Relaxed structures: MgS0.25Te0.75/MgSe0.625Te0.375 on GaSb(110)

Each layer is strained to the substrate's lattice, and an alloy is one quasirandom cell.

A superlattice of the two layers (Mg64S8Se20Te36), relaxed in r2SCAN:
128
Lattice="8.6394 0 0 0 12.218 0 0 0 35.3679" pbc="T T T"
Mg 4.12 12.162 0.92
Mg 0.182 6.024 0.983
S 2.1 4.467 1.094
Te 6.525 10.798 1.062
Mg 0.185 0.114 1.199
Te 6.529 4.478 1.208
Mg 4.125 5.869 1.244
S 2.103 10.771 1.2
Mg 1.976 3.06 3.14
Te 4.228 1.455 3.239
Te 0.112 7.684 3.215
S 0.105 1.448 3.303
Te 4.222 7.69 3.336
Mg 6.486 9.205 3.293
Mg 6.668 2.783 3.384
Mg 2.163 9.535 3.384
Mg 0.224 0.088 5.396
Te 2.137 4.474 5.535
Mg 0.024 6.198 5.535
Mg 4.12 12.152 5.541
Te 6.496 4.502 5.568
Mg 4.29 6.163 5.606
S 2.121 10.742 5.576
Te 6.53 10.779 5.551
Mg 6.491 9.222 7.843
Mg 2.114 9.574 7.846
Te 0.095 1.421 7.857
Te 4.229 1.453 7.852
Mg 6.498 2.99 7.87
Te 0.099 7.682 7.852
Te 4.203 7.708 7.896
Mg 2.14 3.232 8.017
S 2.128 4.537 10.11
Mg 0.183 6.048 10.089
Mg 4.129 5.993 10.104
S 2.114 10.723 10.122
Te 6.526 10.765 10.112
Mg 4.13 12.099 10.108
Te 6.504 4.526 10.157
Mg 0.197 0.04 10.261
Mg 1.99 3.085 12.132
S 0.112 1.472 12.286
Te 4.231 1.484 12.333
Mg 6.67 2.808 12.341
Te 0.115 7.675 12.327
Te 4.213 7.684 12.281
Mg 6.485 9.17 12.327
Mg 2.163 9.524 12.327
Mg 0.211 0.109 14.381
Te 2.129 4.465 14.541
Mg 4.295 6.131 14.535
S 2.123 10.761 14.519
Te 6.497 4.484 14.563
Mg 0.012 6.182 14.635
Te 6.528 10.787 14.555
Mg 4.129 12.177 14.635
Mg 2.122 9.49 16.708
Te 0.035 1.445 16.829
Te 4.239 7.672 16.816
Mg 6.483 9.251 16.85
Te 4.28 1.472 16.968
Mg 6.497 3.104 16.954
Mg 2.134 3.178 16.996
Te 0.059 7.652 16.962
Mg 4.314 5.949 19.013
Se 2.142 10.688 19.043
Se 6.499 4.553 19.079
Mg 0.126 0.034 19.218
Se 2.136 4.562 19.165
Mg 0.001 6.027 19.233
Te 6.487 10.717 19.183
Mg 4.182 0.004 19.32
Mg 6.481 2.971 21.128
Mg 2.04 9.154 21.114
Te 4.281 7.548 21.242
Se 0.041 1.608 21.255
Se 4.276 1.614 21.329
Mg 2.151 3.096 21.3
Se 0.047 7.53 21.338
Mg 6.602 9.023 21.337
Te 2.131 10.729 23.423
Mg 4.303 0.216 23.512
Mg 0.011 0.265 23.472
Se 2.104 4.475 23.497
Te 6.536 4.481 23.457
Mg 4.196 5.936 23.464
Mg 0.13 6.139 23.523
Te 6.504 10.761 23.484
Se 0.046 1.577 25.699
Se 4.276 1.591 25.708
Mg 2.145 3.073 25.676
Se 0.049 7.551 25.701
Te 4.28 7.561 25.678
Mg 6.602 9.057 25.654
Mg 6.495 2.943 25.761
Mg 2.045 9.197 25.75
Mg 0.123 0.119 27.832
Mg 4.193 0.075 27.815
Se 2.114 4.502 27.831
Se 6.535 4.5 27.806
Mg 4.323 5.833 27.824
Mg 0.011 6.029 27.815
Se 2.131 10.738 27.822
Te 6.504 10.754 27.824
Se 4.279 1.597 29.918
Mg 6.497 2.953 29.859
Se 0.045 7.542 29.931
Mg 2.047 9.175 29.879
Se 0.045 1.578 29.966
Mg 2.146 3.077 29.991
Te 4.288 7.552 29.976
Mg 6.605 9.056 29.991
Mg 4.292 0.195 32.094
Mg 0.137 6.151 32.122
Mg 0.031 0.236 32.182
Se 2.109 4.485 32.176
Te 6.534 4.489 32.161
Mg 4.194 5.962 32.215
Te 2.138 10.702 32.201
Te 6.503 10.747 32.168
Se 4.231 1.564 34.282
Se 0.085 7.572 34.29
Mg 6.6 9.016 34.337
Se 0.097 1.551 34.412
Mg 6.491 2.822 34.378
Mg 2.149 3.114 34.376
Te 4.233 7.58 34.447
Mg 2.023 9.261 34.59
